Relaxed surfaces of La3Al4O7 (I4/mmm)

Miller indices refer to the conventional cell with roughly a = 3.8 Å, c = 25.1 Å. A slab's termination, or an adsorbate's site, needn't be the most stable one. Unless it was free, the lattice is the bulk crystal's, which may come from another functional.

A (001) slab (8 Al, 6 La and 14 O atoms), relaxed in r2SCAN with the first 12 atoms held:
28
Lattice="5.3738 0 0 0 5.3738 0 0 0 26.2674" pbc="T T F"
La 0 0 10.828
La 2.687 2.687 10.828
Al 2.687 0 12.658
O 1.343 1.343 12.652
O 4.03 1.343 12.652
Al 0 2.687 12.658
O 1.343 4.03 12.652
O 4.03 4.03 12.652
La 0 0 14.55
O 2.687 0 14.55
O 0 2.687 14.55
La 2.687 2.687 14.55
Al 0.412 0.412 7.718
Al 2.274 2.274 7.719
Al 5.188 2.873 8.77
Al 2.873 5.188 8.77
O 5.347 2.713 10.72
O 2.713 5.347 10.72
O 1.332 1.332 16.447
O 4.018 1.354 16.447
O 1.354 4.018 16.447
O 4.041 4.041 16.446
Al 5.373 2.686 16.464
Al 2.686 5.373 16.464
La 2.685 2.685 18.258
La 5.373 5.373 18.257
O 2.686 0 18.364
O 0 2.686 18.364

A (103) slab (24 Al, 18 La and 42 O atoms), relaxed in r2SCAN:
84
Lattice="7.5997 0 0 -1.8999 13.7858 0 0 0 26.0196" pbc="T T F"
La 0.006 11.448 8.127
O 1.916 7.219 8.185
O 5.68 7.234 8.191
O 0.01 9.127 8.509
O 1.713 13.143 8.616
O -1.72 13.156 8.623
La 5.694 0.532 8.776
Al -0.145 3.295 8.937
Al 3.968 3.267 8.922
Al 1.938 8.884 8.915
Al 5.653 8.894 8.914
O 3.794 8.987 8.931
La -0.005 6.541 9.255
La 3.793 6.489 9.308
La 1.891 0.956 9.386
O 5.804 10.634 9.51
O 1.795 10.626 9.552
Al 1.921 12.336 10.336
Al 5.673 12.324 10.325
O -0.005 12.351 10.424
O 3.8 12.438 10.369
Al 1.901 3.808 10.597
Al 5.718 3.966 10.644
O 1.773 8.164 10.569
O 5.828 8.2 10.576
O 3.759 0.346 11.266
O 0.039 0.369 11.298
La 3.796 9.855 11.269
La 0.002 9.815 11.386
Al 3.969 2.174 11.495
O 1.914 5.445 11.457
O 5.692 5.564 11.515
Al -0.142 2.178 11.646
O 5.689 11.554 12.039
O 1.905 11.58 12.068
Al 1.881 7.323 12.194
O 3.791 7.347 12.187
Al 5.723 7.335 12.2
O 0.009 7.298 12.297
La -0.001 13.213 12.847
La 3.799 13.201 12.813
O 1.9 9.073 13.01
O 5.7 9.073 13.01
La 0.001 4.944 13.207
La 3.801 4.932 13.173
O 3.791 10.848 13.723
O 0.009 10.798 13.833
Al 1.919 10.823 13.826
Al 5.677 10.81 13.82
O 1.895 6.565 13.952
O 5.711 6.591 13.981
Al 5.842 2.182 14.373
Al 1.73 2.185 14.524
O 5.708 12.581 14.505
La 3.798 8.33 14.634
O 1.886 12.701 14.562
O 5.661 3.991 14.722
O 1.941 4.013 14.754
La 0.004 8.29 14.75
Al -0.019 0.393 15.376
Al 3.799 0.551 15.422
O 5.571 9.945 15.444
O 2.027 9.981 15.451
O 3.804 5.794 15.596
O 0 5.708 15.651
Al 1.879 5.81 15.684
Al 5.726 5.821 15.694
O 2.005 7.52 16.467
O 5.595 7.511 16.509
La 3.809 3.404 16.634
La 0.007 11.656 16.712
La 3.805 11.604 16.765
Al 1.732 1.092 17.098
Al 5.844 1.064 17.082
O 0.006 9.159 17.089
Al 1.862 9.261 17.104
Al 5.746 9.251 17.105
La 0.006 3.828 17.243
O 2.087 5.003 17.403
O 5.52 4.989 17.397
O 3.789 9.018 17.51
O 1.884 10.926 17.835
O 5.72 10.911 17.828
La 3.794 6.697 17.893
